Relaxed structures: MgAg2SiS4

In MgAg2SiS4, every Mg atom was replaced by Ca or Hg. Each began in the structure of MgAg2SiS4, and the atoms and the lattice relaxed within its symmetry.

MgAg2SiS4 (I-42m), relaxed in vdW-DF-C09 (SIESTA):
{"group": "I-42m", "cell": {"a": 5.488, "c": 11.478}, "sites": [["Ag", "4d", 0, 0.5, 0.25], ["Mg", "2a", 0, 0, 0], ["S", "8i", 0.2254, 0.2254, 0.6114], ["Si", "2b", 0, 0, 0.5]]}

CaAg2SiS4 (I-42m), relaxed in PBEsol (VASP):
{"group": "I-42m", "cell": {"a": 5.99, "c": 9.894}, "sites": [["Ag", "4d", 0, 0.5, 0.25], ["Ca", "2a", 0, 0, 0], ["S", "8i", 0.2075, 0.2075, 0.6218], ["Si", "2b", 0, 0, 0.5]]}

CaAg2SiS4 (I-42m), relaxed in vdW-DF-C09 (SIESTA) (doubtful: it relaxed to a cell whose proportions differ from the given one's by over 8%):
{"group": "I-42m", "cell": {"a": 6.157, "c": 9.4}, "sites": [["Ag", "4d", 0, 0.5, 0.25], ["Ca", "2a", 0, 0, 0], ["S", "8i", 0.2083, 0.2083, 0.6239], ["Si", "2b", 0, 0, 0.5]]}

HgAg2SiS4 (I-42m), relaxed in vdW-DF-C09 (SIESTA):
{"group": "I-42m", "cell": {"a": 5.568, "c": 11.446}, "sites": [["Ag", "4d", 0, 0.5, 0.25], ["Hg", "2a", 0, 0, 0], ["S", "8i", 0.2181, 0.2181, 0.6158], ["Si", "2b", 0, 0, 0.5]]}
